Relaxed structures from a DFT study of a Si vacancy near the interface of SiO2 on Si(001) (model 3)

They can include metastable forms and reference structures, such as a clean host or a free molecule. Learned potentials proposed many of the starting structures, and made any amorphous part.

A periodic cell (H6O69Si132, charge +1, net moment 1 μB), relaxed in r2SCAN:
207
Lattice="10.8886 0 0 0 10.8886 0 0.5359 0.1607 30.0152" pbc="T T T"
O 8.385 2.607 0.178
H 2.153 2.83 0.382
Si 3.664 9.46 0.515
Si 6.567 6.584 0.682
Si 7.481 1.348 0.756
Si 1.456 1.587 0.755
Si 9.376 3.787 0.796
Si 4.619 4.03 0.784
Si 5.264 8.156 1.837
Si 2.777 0.132 2.023
Si 2.941 5.239 1.962
Si 8.159 5.421 1.987
Si 10.493 8.771 1.97
Si 5.881 2.591 2.13
Si 8.619 10.569 2.075
Si 10.829 2.617 2.166
Si 9.569 6.916 3.21
Si 6.83 9.468 3.214
Si 1.428 4.039 3.317
Si 4.084 6.777 3.327
Si 1.355 9.64 3.345
Si 4.232 1.399 3.357
Si 6.954 4.109 3.521
Si 9.568 1.261 3.551
Si 10.965 5.507 4.598
Si 2.715 8.176 4.644
Si 2.826 2.737 4.718
Si 5.488 5.474 4.746
Si 8.167 8.141 4.666
Si 5.551 10.859 4.668
Si 8.27 2.712 4.843
Si 0.11 10.9 4.869
Si 1.405 6.819 6.045
Si 4.141 9.511 6.013
Si 6.861 1.336 6.106
Si 1.482 1.392 6.136
Si 4.144 4.107 6.097
Si 9.672 4.123 6.068
Si 6.873 6.811 6.101
Si 9.552 9.499 6.076
Si 5.509 2.725 7.439
Si 8.264 5.438 7.425
Si 2.778 5.473 7.437
Si 5.498 8.186 7.429
Si 10.932 8.151 7.423
Si 2.829 10.878 7.434
Si 11.003 2.76 7.465
Si 8.236 10.883 7.461
Si 4.159 1.371 8.795
Si 9.611 1.376 8.806
Si 1.463 4.099 8.828
Si 6.902 4.078 8.79
Si 4.155 6.825 8.809
Si 9.611 6.79 8.803
Si 1.427 9.52 8.773
Si 6.855 9.542 8.813
Si 5.546 5.45 10.148
Si 8.232 8.152 10.126
Si 2.83 2.731 10.174
Si 8.248 2.731 10.184
Si 10.977 5.438 10.168
Si 2.787 8.19 10.167
Si 5.506 10.933 10.164
Si 10.979 10.886 10.153
Si 1.471 1.354 11.513
Si 6.844 1.399 11.547
Si 4.21 4.09 11.534
Si 9.629 4.089 11.545
Si 1.458 6.782 11.521
Si 6.909 6.806 11.527
Si 9.584 9.503 11.479
Si 4.141 9.588 11.52
Si 10.918 8.099 12.828
Si 5.535 8.222 12.81
Si 8.183 10.847 12.81
Si 11.014 2.708 12.859
Si 2.871 5.457 12.885
Si 8.276 5.453 12.919
Si 2.807 10.928 12.946
Si 5.532 2.778 12.984
Si 9.561 1.314 14.08
Si 1.389 9.442 14.131
Si 1.525 4.058 14.215
Si 4.245 6.893 14.204
Si 9.624 6.794 14.325
Si 6.851 9.525 14.251
Si 4.17 1.41 14.372
Si 6.935 4.16 14.351
Si 10.852 10.756 15.401
Si 8.344 2.678 15.546
Si 2.781 8.181 15.515
Si 11.066 5.389 15.584
Si 8.231 8.199 15.64
Si 3.024 2.986 15.735
Si 5.735 5.767 15.651
Si 5.548 10.905 15.677
O 1.039 0.881 16.113
Si 10.086 3.643 16.79
Si 7.228 1.153 16.941
Si 4.188 4.636 16.86
Si 1.759 6.564 16.877
Si 3.969 9.633 16.89
Si 9.369 9.759 16.916
Si 0.816 2.018 17.247
O 2.327 2.622 17.23
Si 6.885 7.134 17.252
O 2.98 5.611 17.417
O 8.313 10.91 17.445
H 3.06 10.564 17.616
O 4.973 4.002 18.138
O 6.707 1.989 18.245
H 9.688 4.026 18.157
O 1.043 7.216 18.185
O 9.954 8.995 18.247
Si 5.351 8.535 18.378
O 0.357 1.249 18.591
Si 6.267 3.408 18.89
O 7.516 4.453 18.898
O 9.533 6.423 18.925
Si 10.587 7.666 18.944
Si 7.958 6.015 19.122
O 5.971 9.81 19.236
O 4.75 7.505 19.52
Si 10.93 1.201 20.167
O 5.801 3.154 20.402
O 11.019 8.078 20.446
O 9.326 1.109 20.457
O 7.718 6.307 20.72
Si 5.645 10.381 20.724
O 0.702 10.72 20.749
O 4.683 0.785 20.771
O 0.651 2.537 20.816
O 3.244 2.91 21.137
Si 4.552 7.648 21.127
Si 4.73 2.323 21.275
Si 10.932 9.385 21.393
O 7.04 10.836 21.382
O 1.583 4.908 21.538
O 3.043 7.196 21.488
O 4.889 9.186 21.531
Si 8.601 0.207 21.602
Si 1.771 3.286 21.695
O 9.357 9.666 21.67
O 5.521 6.68 21.975
Si 7.015 6.117 22.171
Si 2.387 6.025 22.385
O 6.991 4.57 22.676
O 5.293 2.471 22.792
O 0.802 9.101 22.784
O 8.79 0.975 23.004
O 1.528 2.783 23.214
O 3.553 5.202 23.162
O 7.712 7.001 23.348
Si 6.261 3.47 23.624
O 1.494 6.689 23.551
H 1.958 3.236 23.944
Si 0.707 8.028 23.98
O 10.084 7.592 24.24
Si 8.23 1.24 24.478
O 7.307 2.567 24.464
O 5.373 4.259 24.734
Si 4.013 5.116 24.695
Si 8.613 7.175 24.677
H 3.275 10.259 25.016
O 7.387 10.823 24.985
O 4.258 6.578 25.328
O 1.303 8.682 25.327
O 9.521 1.519 25.414
O 8.643 5.731 25.45
O 2.801 4.361 25.466
O 5.62 8.819 25.648
O 8.105 8.346 25.699
Si 7.043 9.554 25.927
Si 2.458 9.579 26.023
O 0.831 2.898 26.332
Si 4.687 7.716 26.379
Si 10.247 2.269 26.634
Si 2.121 3.75 26.791
Si 9 5.147 26.912
O 3.387 8.53 26.896
O 9.309 3.556 27.011
O 1.812 10.72 26.978
O 3.217 2.772 27.479
O 5.393 4.267 27.495
O 10.252 6.004 27.483
O 6.952 10.137 27.452
O 5.469 6.938 27.613
O 5.503 1.508 27.709
O 10.475 1.101 27.762
O 1.761 4.949 27.823
O 7.712 5.443 27.861
Si 4.717 2.88 28.034
Si 6.142 5.553 28.096
Si 0.844 0.167 28.229
Si 6.167 0.222 28.479
Si 0.524 5.689 28.569
O 11.353 9.607 28.875
O 5.001 10.274 29.248
O 1.025 7.044 29.284
O 1.61 1.005 29.368
O 7.237 0.81 29.531
H 7.74 7.369 29.512
O 4.738 3.148 29.628
O 10.79 4.636 29.625
O 6.04 5.502 29.833
Si 1.211 8.55 29.885
O 2.84 8.832 29.995

A periodic cell (H6O69Si132, charge +1, net moment 1 μB), relaxed in r2SCAN:
207
Lattice="10.8886 0 0 0 10.8886 0 0.5359 0.1607 30.0152" pbc="T T T"
O 8.338 2.795 0.133
Si 3.772 9.445 0.505
Si 7.266 1.663 0.672
Si 4.235 4.379 0.73
Si 6.572 6.622 0.708
H 2.463 2.597 0.816
Si 9.389 3.901 0.773
Si 1.494 1.496 0.866
Si 5.275 8.144 1.899
Si 5.582 2.81 1.994
Si 8.15 5.422 2.018
Si 0.688 7.591 2.036
Si 8.215 0.089 2.112
Si 10.844 2.676 2.127
Si 2.54 5.682 2.053
Si 2.772 10.86 2.067
Si 6.825 9.458 3.234
Si 4.218 1.354 3.321
Si 9.687 6.755 3.251
Si 1.433 4.042 3.368
Si 4.126 6.764 3.429
Si 1.515 9.374 3.39
Si 9.621 1.272 3.51
Si 6.917 4.049 3.468
Si 8.283 8.141 4.603
Si 2.84 2.69 4.7
Si 10.959 5.385 4.735
Si 0.132 10.757 4.743
Si 5.555 10.851 4.689
Si 8.271 2.672 4.819
Si 5.536 5.418 4.763
Si 2.86 8.133 4.837
Si 1.485 1.295 6.06
Si 6.888 1.304 6.112
Si 9.643 4.04 6.139
Si 4.167 4.054 6.1
Si 1.439 6.757 6.106
Si 6.947 6.795 6.054
Si 4.221 9.519 6.127
Si 9.595 9.466 6.076
Si 10.965 8.119 7.447
Si 5.534 2.692 7.451
Si 11.019 2.654 7.453
Si 2.814 5.408 7.471
Si 8.274 5.42 7.45
Si 5.59 8.148 7.452
Si 8.268 10.845 7.462
Si 2.835 10.867 7.462
Si 4.18 1.348 8.814
Si 9.639 1.316 8.829
Si 1.482 4.019 8.824
Si 6.917 4.052 8.808
Si 4.205 6.783 8.812
Si 9.64 6.757 8.822
Si 1.454 9.487 8.797
Si 6.915 9.503 8.842
Si 2.856 2.695 10.202
Si 8.277 2.697 10.188
Si 5.572 5.416 10.176
Si 11.008 5.383 10.164
Si 2.828 8.15 10.17
Si 8.276 8.116 10.162
Si 11.007 10.84 10.185
Si 5.534 10.895 10.167
Si 1.498 1.316 11.538
Si 1.492 6.736 11.518
Si 9.62 9.464 11.516
Si 4.172 9.552 11.53
Si 6.869 1.367 11.551
Si 4.231 4.062 11.558
Si 9.656 4.053 11.555
Si 6.938 6.773 11.55
Si 10.958 8.051 12.843
Si 5.561 8.191 12.829
Si 8.207 10.818 12.823
Si 11.04 2.679 12.876
Si 2.895 5.428 12.907
Si 8.307 5.418 12.936
Si 5.562 2.748 12.995
Si 2.839 10.889 12.962
Si 9.582 1.287 14.092
Si 1.422 9.401 14.146
Si 1.548 4.031 14.237
Si 4.265 6.868 14.226
Si 9.656 6.758 14.343
Si 6.877 9.498 14.265
Si 4.199 1.383 14.383
Si 6.961 4.131 14.368
Si 10.879 10.726 15.402
Si 2.806 8.153 15.548
Si 8.373 2.653 15.564
Si 11.094 5.361 15.615
Si 8.263 8.172 15.648
Si 3.05 2.956 15.75
Si 5.76 5.743 15.666
Si 5.579 10.885 15.686
O 1.069 0.859 16.099
Si 10.115 3.611 16.814
Si 4.211 4.609 16.873
Si 1.782 6.539 16.918
Si 3.997 9.623 16.901
Si 9.401 9.734 16.923
Si 7.259 1.127 16.955
O 2.355 2.581 17.244
Si 0.844 1.977 17.251
Si 6.913 7.117 17.262
O 3.005 5.58 17.443
O 8.344 10.883 17.454
H 3.093 10.556 17.629
O 5.003 3.969 18.142
H 9.723 3.988 18.185
O 1.068 7.18 18.234
O 6.741 1.963 18.261
O 9.987 8.969 18.251
Si 5.392 8.539 18.38
O 0.38 1.178 18.578
Si 6.302 3.387 18.895
O 7.549 4.434 18.891
O 9.548 6.41 18.963
Si 10.606 7.649 18.974
Si 7.972 5.997 19.14
O 6.021 9.812 19.236
O 4.777 7.519 19.521
Si 10.946 1.198 20.156
O 9.341 1.143 20.449
O 5.839 3.152 20.41
O 11.01 8.088 20.479
O 4.672 0.798 20.711
O 0.685 2.557 20.738
O 7.706 6.271 20.737
Si 5.661 10.411 20.705
O 0.693 10.729 20.795
O 3.267 2.944 21.101
Si 4.56 7.685 21.122
Si 4.738 2.325 21.249
Si 10.896 9.398 21.421
O 7.032 10.919 21.378
O 1.594 4.945 21.459
O 3.039 7.255 21.464
O 4.907 9.222 21.521
Si 8.599 0.261 21.598
Si 1.784 3.323 21.63
O 9.317 9.699 21.656
O 5.513 6.716 21.983
Si 6.99 6.117 22.188
Si 2.378 6.061 22.328
O 6.927 4.581 22.718
O 5.287 2.43 22.773
O 0.705 9.108 22.841
O 8.814 1.033 23
O 1.513 2.831 23.147
O 3.551 5.238 23.095
O 7.702 7.005 23.353
O 1.471 6.695 23.5
Si 6.209 3.447 23.635
H 1.88 3.33 23.883
Si 0.664 7.995 24.003
O 10.07 7.495 24.316
Si 8.206 1.243 24.469
O 7.281 2.572 24.477
Si 3.947 5.116 24.642
O 5.254 4.181 24.727
Si 8.565 7.156 24.709
O 7.346 10.805 24.871
H 3.167 10.32 25.085
O 2.648 4.434 25.348
O 4.256 6.555 25.3
O 1.282 8.631 25.348
O 9.447 1.449 25.494
O 8.5 5.712 25.488
O 5.59 8.835 25.576
O 8.072 8.367 25.698
Si 7.002 9.583 25.867
Si 2.407 9.545 26.068
O 0.78 2.837 26.282
Si 4.692 7.715 26.324
Si 10.211 2.22 26.681
Si 2.063 3.73 26.676
Si 8.962 5.119 26.921
O 3.394 8.504 26.87
O 9.281 3.527 27.037
O 1.735 10.586 27.11
O 3.254 2.804 27.247
O 5.482 4.322 27.442
O 10.264 5.969 27.363
O 6.892 10.259 27.354
O 5.531 6.986 27.545
O 1.732 4.86 27.785
O 10.492 1.097 27.851
O 5.432 1.631 27.853
Si 4.65 3.029 27.995
O 7.758 5.466 27.967
Si 6.172 5.615 28.097
Si 0.874 0.199 28.379
Si 6.199 0.326 28.459
Si 0.545 5.731 28.451
O 1.142 7.156 28.9
O 1.727 1.191 29.334
O 0.564 9.736 29.266
O 5.16 10.327 29.327
O 7.349 0.951 29.396
O 4.378 3.566 29.502
H 7.752 7.443 29.563
O 10.798 4.858 29.659
O 5.96 5.648 29.827
Si 1.438 8.457 29.835
O 3.054 8.804 29.803

A periodic cell (H6O69Si132, charge -1, net moment 1 μB), relaxed in r2SCAN:
207
Lattice="10.8886 0 0 0 10.8886 0 0.5359 0.1607 30.0152" pbc="T T T"
O 8.377 2.623 0.204
H 2.128 2.837 0.406
Si 3.639 9.467 0.539
Si 6.538 6.601 0.718
Si 7.448 1.384 0.797
Si 1.423 1.606 0.792
Si 9.363 3.807 0.828
Si 4.476 4.09 0.872
Si 2.729 5.434 1.748
Si 5.22 8.151 1.876
Si 2.754 0.143 2.041
Si 8.134 5.431 2.013
Si 10.483 8.764 2.001
Si 5.828 2.636 2.129
Si 8.594 10.59 2.087
Si 10.829 2.664 2.207
Si 9.563 6.909 3.235
Si 6.81 9.47 3.225
Si 1.496 4.091 3.287
Si 4.02 6.703 3.294
Si 4.217 1.408 3.378
Si 1.349 9.632 3.366
Si 6.931 4.112 3.544
Si 9.561 1.276 3.559
Si 0.086 5.487 4.591
Si 2.721 8.153 4.632
Si 2.799 2.749 4.719
Si 5.459 5.493 4.74
Si 8.151 8.142 4.674
Si 5.535 10.859 4.675
Si 8.257 2.714 4.849
Si 0.1 10.906 4.872
Si 1.391 6.822 6.042
Si 4.125 9.505 6.012
Si 6.847 1.338 6.11
Si 1.476 1.397 6.142
Si 4.134 4.109 6.097
Si 9.665 4.125 6.067
Si 6.852 6.808 6.106
Si 9.539 9.503 6.078
Si 5.495 2.73 7.431
Si 8.255 5.442 7.415
Si 2.765 5.476 7.426
Si 5.484 8.191 7.426
Si 10.92 8.153 7.415
Si 2.814 10.873 7.427
Si 10.989 2.761 7.459
Si 8.222 10.886 7.456
Si 4.147 1.37 8.783
Si 9.598 1.379 8.8
Si 1.451 4.102 8.82
Si 6.893 4.079 8.78
Si 4.14 6.827 8.803
Si 9.6 6.791 8.796
Si 1.415 9.518 8.766
Si 6.842 9.546 8.809
Si 10.966 5.44 10.15
Si 5.535 5.451 10.126
Si 8.221 8.153 10.106
Si 5.493 10.938 10.147
Si 10.966 10.885 10.134
Si 2.819 2.732 10.151
Si 8.235 2.733 10.167
Si 2.771 8.19 10.152
Si 1.458 1.357 11.489
Si 6.829 1.404 11.533
Si 4.198 4.091 11.51
Si 9.616 4.092 11.525
Si 1.444 6.783 11.507
Si 6.895 6.809 11.506
Si 9.57 9.505 11.461
Si 4.124 9.594 11.5
Si 11.002 2.712 12.827
Si 10.902 8.104 12.803
Si 5.52 8.227 12.778
Si 8.172 10.85 12.784
Si 2.862 5.456 12.856
Si 8.262 5.457 12.889
Si 2.792 10.932 12.918
Si 5.514 2.784 12.958
Si 9.554 1.316 14.053
Si 1.373 9.448 14.106
Si 1.515 4.058 14.186
Si 4.23 6.899 14.176
Si 6.833 9.529 14.222
Si 4.152 1.417 14.346
Si 6.921 4.164 14.324
Si 9.607 6.797 14.298
Si 10.832 10.756 15.375
Si 8.33 2.68 15.511
Si 11.054 5.392 15.55
Si 2.764 8.184 15.486
Si 5.718 5.77 15.622
Si 8.207 8.198 15.613
Si 5.534 10.912 15.646
Si 3.006 2.99 15.706
O 1.011 0.86 16.134
Si 10.068 3.65 16.757
Si 4.171 4.64 16.829
Si 1.743 6.566 16.846
Si 7.216 1.159 16.908
Si 3.955 9.637 16.861
Si 9.343 9.759 16.879
Si 0.796 2.029 17.23
O 2.309 2.626 17.208
Si 6.862 7.138 17.232
O 2.964 5.615 17.398
O 8.296 10.914 17.428
H 3.053 10.563 17.602
O 4.954 4.011 18.119
H 9.669 4.034 18.125
O 6.696 1.997 18.221
O 1.024 7.211 18.163
O 9.936 9.001 18.221
Si 5.329 8.54 18.355
O 0.351 1.3 18.606
Si 6.25 3.414 18.862
O 7.497 4.461 18.897
O 9.512 6.433 18.923
Si 10.569 7.673 18.913
Si 7.933 6.027 19.105
O 5.95 9.812 19.229
O 4.717 7.522 19.512
Si 10.911 1.224 20.171
O 5.782 3.155 20.378
O 11.006 8.093 20.419
O 9.306 1.131 20.46
O 7.698 6.316 20.713
Si 5.622 10.39 20.709
O 0.674 10.734 20.745
O 4.656 0.792 20.761
O 0.627 2.546 20.859
O 3.226 2.924 21.127
Si 4.529 7.662 21.116
Si 4.713 2.334 21.257
Si 10.903 9.391 21.371
O 7.014 10.856 21.371
O 3.023 7.208 21.495
O 4.867 9.2 21.526
Si 8.577 0.216 21.592
O 1.568 4.918 21.564
O 9.324 9.669 21.635
Si 1.763 3.296 21.715
O 5.5 6.695 21.964
Si 6.995 6.133 22.164
Si 2.371 6.043 22.404
O 6.962 4.587 22.671
O 5.274 2.484 22.774
O 0.757 9.107 22.771
O 8.776 0.96 23.005
O 1.552 2.787 23.234
O 3.538 5.225 23.182
O 7.689 7.017 23.343
Si 6.238 3.48 23.618
O 1.47 6.714 23.558
H 1.96 3.255 23.969
Si 0.672 8.05 23.983
O 10.052 7.604 24.244
O 7.294 2.575 24.438
Si 8.215 1.245 24.479
O 5.348 4.252 24.734
Si 3.996 5.125 24.719
Si 8.578 7.19 24.686
H 3.241 10.289 25.048
O 7.361 10.837 24.984
O 4.261 6.587 25.336
O 1.269 8.719 25.318
O 9.508 1.536 25.404
O 2.774 4.378 25.477
O 8.601 5.747 25.45
O 8.07 8.37 25.696
O 5.588 8.843 25.667
Si 7.01 9.581 25.949
Si 2.423 9.598 26.048
O 0.806 2.916 26.337
Si 4.667 7.728 26.402
Si 10.221 2.284 26.642
Si 2.096 3.768 26.814
Si 8.962 5.16 26.92
O 3.347 8.526 26.89
O 9.267 3.565 26.992
O 1.772 10.725 27.006
O 3.197 2.796 27.488
O 5.357 4.302 27.522
O 10.228 6.006 27.46
O 6.925 10.183 27.457
O 5.452 6.962 27.628
O 10.441 1.112 27.757
O 5.472 1.543 27.751
O 1.725 4.972 27.825
O 7.678 5.461 27.861
Si 4.686 2.918 28.089
Si 6.112 5.577 28.153
Si 0.808 0.188 28.267
Si 6.146 0.256 28.518
Si 11.376 5.714 28.578
O 11.306 9.641 28.915
O 0.969 7.097 29.231
O 4.993 10.285 29.269
O 1.569 1.056 29.376
O 7.234 0.839 29.543
O 10.736 4.665 29.619
H 7.732 7.387 29.555
O 4.693 3.197 29.668
O 6.022 5.542 29.858
Si 1.186 8.568 29.911
O 2.808 8.889 29.96

A periodic cell (H6O69Si132, charge -1, net moment 1 μB), relaxed in r2SCAN:
207
Lattice="10.8886 0 0 0 10.8886 0 0.5359 0.1607 30.0152" pbc="T T T"
O 8.398 2.591 0.337
Si 4.361 8.958 0.253
Si 7.584 7.198 0.602
Si 1.159 1.377 0.706
Si 4.387 4.063 0.732
Si 7.403 1.376 0.819
Si 9.429 3.768 0.861
O 3.397 10.048 0.953
Si 2.787 5.49 1.743
Si 5.836 8.159 1.917
Si 2.664 0.17 2.009
Si 8.297 5.465 1.996
Si 5.748 2.657 2.062
Si 10.372 8.81 2.079
Si 0.071 2.726 2.23
Si 8.593 10.655 2.186
Si 4.247 6.763 3.147
Si 4.188 1.419 3.345
Si 1.578 4.186 3.311
Si 1.348 9.629 3.333
Si 6.938 4.149 3.423
Si 9.611 6.916 3.354
Si 6.929 9.581 3.435
Si 9.638 1.36 3.564
Si 2.851 8.18 4.53
Si 5.522 0.05 4.727
Si 2.829 2.782 4.726
Si 0.158 5.527 4.654
Si 5.523 5.517 4.707
Si 8.276 2.792 4.8
Si 8.224 8.165 4.799
Si 0.126 0.03 4.872
Si 1.523 6.865 6.017
Si 4.15 9.531 6.021
Si 1.512 1.411 6.138
Si 6.894 1.406 6.104
Si 4.201 4.133 6.08
Si 9.694 4.159 6.073
Si 6.88 6.814 6.139
Si 9.618 9.528 6.142
Si 2.84 5.497 7.432
Si 8.299 5.466 7.449
Si 0.146 8.178 7.433
Si 5.508 8.207 7.442
Si 2.847 10.897 7.447
Si 5.554 2.774 7.452
Si 11.015 2.772 7.461
Si 8.26 10.925 7.466
Si 4.196 1.398 8.788
Si 9.636 1.401 8.823
Si 1.493 4.122 8.809
Si 6.94 4.11 8.817
Si 4.184 6.846 8.834
Si 9.669 6.82 8.796
Si 1.474 9.548 8.811
Si 6.879 9.57 8.808
Si 8.27 8.179 10.116
Si 5.532 0.067 10.167
Si 2.857 2.754 10.165
Si 8.277 2.752 10.203
Si 5.579 5.476 10.168
Si 11.013 5.454 10.167
Si 2.82 8.207 10.196
Si 11.003 10.906 10.17
Si 1.5 1.38 11.516
Si 4.234 4.109 11.537
Si 1.481 6.795 11.534
Si 6.948 6.833 11.531
Si 9.607 9.521 11.49
Si 4.175 9.61 11.532
Si 6.871 1.414 11.556
Si 9.663 4.11 11.553
Si 10.932 8.106 12.838
Si 5.566 8.239 12.818
Si 8.208 10.863 12.823
Si 11.041 2.727 12.869
Si 2.892 5.468 12.894
Si 8.305 5.471 12.927
Si 5.556 2.794 12.987
Si 2.829 10.946 12.95
Si 9.588 1.331 14.092
Si 1.404 9.456 14.129
Si 1.546 4.074 14.231
Si 4.262 6.908 14.206
Si 9.645 6.801 14.346
Si 6.877 9.537 14.259
Si 4.194 1.428 14.373
Si 6.961 4.172 14.357
Si 10.87 10.764 15.409
Si 2.784 8.187 15.516
Si 8.367 2.688 15.562
Si 11.082 5.391 15.613
Si 3.047 2.998 15.737
Si 5.748 5.776 15.651
Si 8.244 8.205 15.656
Si 5.567 10.916 15.672
O 1.066 0.873 16.134
Si 10.115 3.631 16.821
Si 7.243 1.154 16.939
Si 4.2 4.651 16.861
Si 1.768 6.577 16.901
Si 3.976 9.647 16.871
Si 9.385 9.763 16.924
O 2.362 2.622 17.238
Si 0.858 2.006 17.27
Si 6.885 7.138 17.257
O 2.995 5.625 17.431
O 8.329 10.915 17.456
H 3.081 10.573 17.619
O 4.979 4.01 18.141
O 6.702 1.98 18.243
H 9.725 4.011 18.192
O 1.054 7.22 18.221
O 9.971 9.004 18.262
Si 5.329 8.534 18.363
O 0.457 1.224 18.626
Si 6.268 3.4 18.886
O 7.525 4.436 18.883
O 9.531 6.43 18.931
Si 10.588 7.672 18.966
Si 7.955 6.004 19.108
O 5.942 9.808 19.226
O 4.678 7.525 19.497
Si 10.947 1.184 20.183
O 9.329 1.085 20.367
O 5.794 3.134 20.395
O 10.99 8.084 20.48
O 7.69 6.279 20.699
Si 5.613 10.385 20.709
O 4.636 0.78 20.762
O 0.684 10.71 20.825
O 0.627 2.528 20.855
O 3.222 2.926 21.094
Si 4.506 7.647 21.108
Si 4.701 2.323 21.262
O 7.011 10.878 21.326
Si 10.877 9.377 21.448
Si 8.574 0.241 21.539
O 3.001 7.205 21.5
O 4.877 9.179 21.522
O 1.558 4.912 21.555
Si 1.765 3.292 21.707
O 9.297 9.685 21.657
O 5.47 6.643 21.91
Si 6.965 6.096 22.142
Si 2.361 6.029 22.413
O 6.936 4.56 22.67
O 5.237 2.473 22.783
O 8.776 1.087 22.888
O 0.672 9.075 22.871
O 1.572 2.775 23.224
O 3.517 5.199 23.187
O 7.655 7.023 23.276
Si 6.204 3.465 23.634
O 1.468 6.692 23.571
H 1.966 3.254 23.96
Si 0.617 7.971 24.052
O 10.022 7.429 24.274
Si 8.18 1.205 24.379
O 7.257 2.538 24.438
O 5.315 4.249 24.737
Si 3.961 5.127 24.739
Si 8.502 7.12 24.653
O 7.312 10.733 24.668
O 9.466 1.385 25.348
O 4.238 6.618 25.288
O 8.375 5.669 25.381
O 1.18 8.607 25.414
O 2.724 4.383 25.49
H 2.901 10.458 25.526
O 8.023 8.35 25.606
O 5.548 8.892 25.811
Si 7.015 9.609 25.816
O 0.659 2.941 26.311
Si 2.203 9.462 26.347
Si 4.633 7.694 26.443
Si 10.107 2.213 26.588
Si 1.969 3.775 26.799
Si 8.733 5.009 26.826
O 9.053 3.42 26.857
O 3.283 8.411 26.981
O 7.199 10.479 27.173
O 10.027 5.825 27.335
O 2.998 2.709 27.461
O 5.142 4.161 27.48
O 1.398 10.234 27.516
O 5.379 6.838 27.602
O 10.306 1.115 27.767
O 5.326 1.448 27.797
O 1.591 5.033 27.77
O 7.487 5.25 27.8
Si 4.485 2.808 28.109
Si 5.932 5.411 28.167
Si 6.322 0.272 28.362
Si 11.139 5.633 28.499
Si 11.104 10.777 28.488
O 10.164 9.498 28.859
O 5.494 9.919 28.969
O 11.238 7.072 29.242
H 7.505 7.057 29.309
O 7.308 0.916 29.456
O 10.667 4.475 29.506
H 2.199 2.456 29.7
O 4.378 3.052 29.698
O 5.754 5.282 29.765
O 0.792 0.419 29.896
Si 10.301 8.258 29.947
